Relaxed structures: Pt(111) on InTaO4(010) (wolframite structure)

The metal film is strained to fit the substrate, and the learned potential PET-MAD placed it. DFT then relaxed the substrate's upper half and the film's two nearest planes, with the rest of the film rigid.

The substrate's slab alone (16 In, 64 O and 16 Ta atoms), relaxed in r2SCAN+rVV10:
96
Lattice="-0.1095 4.8298 0 -20.6194 0 0 0 0 29.9852" pbc="T T F"
O -17.758 1.256 5.5
O -12.603 1.256 5.5
O -7.448 1.256 5.5
O -2.293 1.256 5.5
O -15.854 3.577 5.501
O -10.699 3.577 5.501
O -5.545 3.577 5.501
O -0.39 3.577 5.501
In -19.328 0.001 6.025
In -14.173 0.001 6.025
In -9.018 0.001 6.025
In -3.864 0.001 6.025
Ta -16.806 2.417 6.626
Ta -11.651 2.417 6.626
Ta -6.496 2.417 6.626
Ta -1.342 2.417 6.626
O -20.377 1.354 7.151
O -15.222 1.354 7.151
O -10.067 1.354 7.151
O -4.913 1.354 7.151
O -18.39 3.478 7.151
O -13.236 3.478 7.151
O -8.081 3.478 7.151
O -2.926 3.478 7.151
O -17.764 1.372 8.291
O -12.61 1.372 8.291
O -7.455 1.372 8.291
O -2.3 1.372 8.291
O -15.85 3.458 8.292
O -10.695 3.458 8.292
O -5.54 3.458 8.292
O -0.385 3.458 8.292
Ta -19.385 2.415 8.741
Ta -14.23 2.415 8.741
Ta -9.075 2.415 8.741
Ta -3.92 2.415 8.741
In -16.753 0 9.555
In -11.598 0 9.555
In -6.443 0 9.555
In -1.289 0 9.555
O -20.137 1.162 9.925
O -14.982 1.162 9.925
O -9.827 1.162 9.925
O -4.672 1.162 9.925
O -18.634 3.667 9.925
O -13.479 3.667 9.925
O -8.325 3.667 9.925
O -3.17 3.667 9.925
O -17.56 1.163 11.269
O -12.405 1.163 11.269
O -7.25 1.163 11.269
O -2.096 1.163 11.269
O -16.056 3.666 11.269
O -10.901 3.666 11.269
O -5.746 3.666 11.269
O -0.591 3.666 11.269
In -19.44 4.829 11.653
In -14.285 4.829 11.653
In -9.13 4.829 11.653
In -3.976 4.829 11.653
Ta -16.808 2.414 12.454
Ta -11.653 2.414 12.454
Ta -6.498 2.414 12.454
Ta -1.343 2.414 12.454
O -20.345 1.372 12.91
O -15.19 1.372 12.91
O -10.036 1.372 12.91
O -4.881 1.372 12.91
O -18.425 3.457 12.911
O -13.27 3.457 12.911
O -8.115 3.457 12.911
O -2.96 3.457 12.911
O -17.803 1.351 14.045
O -12.648 1.351 14.045
O -7.493 1.351 14.045
O -2.338 1.351 14.045
O -15.813 3.478 14.045
O -10.658 3.478 14.045
O -5.503 3.478 14.045
O -0.348 3.478 14.045
Ta -19.385 2.414 14.574
Ta -14.23 2.414 14.574
Ta -9.075 2.414 14.574
Ta -3.921 2.414 14.574
In -16.862 4.829 15.172
In -11.708 4.829 15.172
In -6.553 4.829 15.172
In -1.398 4.829 15.172
O -20.338 1.255 15.699
O -15.183 1.255 15.699
O -10.028 1.255 15.699
O -4.873 1.255 15.699
O -18.433 3.574 15.699
O -13.278 3.574 15.699
O -8.123 3.574 15.699
O -2.968 3.574 15.699

The strained film alone (56 Pt atoms), relaxed in r2SCAN+rVV10:
56
Lattice="-0.1095 4.8298 0 -20.6194 0 0 0 0 29.9852" pbc="T T F"
Pt -18.218 2.025 18.061
Pt -15.272 2.025 18.061
Pt -12.326 2.025 18.061
Pt -9.381 2.025 18.061
Pt -6.435 2.025 18.061
Pt -3.49 2.025 18.061
Pt -0.544 2.025 18.061
Pt -19.745 4.439 18.061
Pt -16.8 4.439 18.061
Pt -13.854 4.439 18.061
Pt -10.908 4.439 18.061
Pt -7.963 4.439 18.061
Pt -5.017 4.439 18.061
Pt -2.072 4.439 18.061
Pt -19.703 1.301 20.234
Pt -16.757 1.301 20.234
Pt -13.812 1.301 20.234
Pt -10.866 1.301 20.234
Pt -7.92 1.301 20.234
Pt -4.975 1.301 20.234
Pt -2.029 1.301 20.234
Pt -18.285 3.716 20.234
Pt -15.339 3.716 20.234
Pt -12.394 3.716 20.234
Pt -9.448 3.716 20.234
Pt -6.502 3.716 20.234
Pt -3.557 3.716 20.234
Pt -0.611 3.716 20.234
Pt -18.234 0.557 22.36
Pt -15.288 0.557 22.36
Pt -12.342 0.557 22.36
Pt -9.397 0.557 22.36
Pt -6.451 0.557 22.36
Pt -3.505 0.557 22.36
Pt -0.56 0.557 22.36
Pt -19.761 2.972 22.36
Pt -16.815 2.972 22.36
Pt -13.87 2.972 22.36
Pt -10.924 2.972 22.36
Pt -7.979 2.972 22.36
Pt -5.033 2.972 22.36
Pt -2.087 2.972 22.36
Pt -18.27 2.167 24.627
Pt -15.324 2.167 24.627
Pt -12.379 2.167 24.627
Pt -9.433 2.167 24.627
Pt -6.487 2.167 24.627
Pt -3.542 2.167 24.627
Pt -0.596 2.167 24.627
Pt -19.798 4.582 24.627
Pt -16.852 4.582 24.627
Pt -13.906 4.582 24.627
Pt -10.961 4.582 24.627
Pt -8.015 4.582 24.627
Pt -5.069 4.582 24.627
Pt -2.124 4.582 24.627
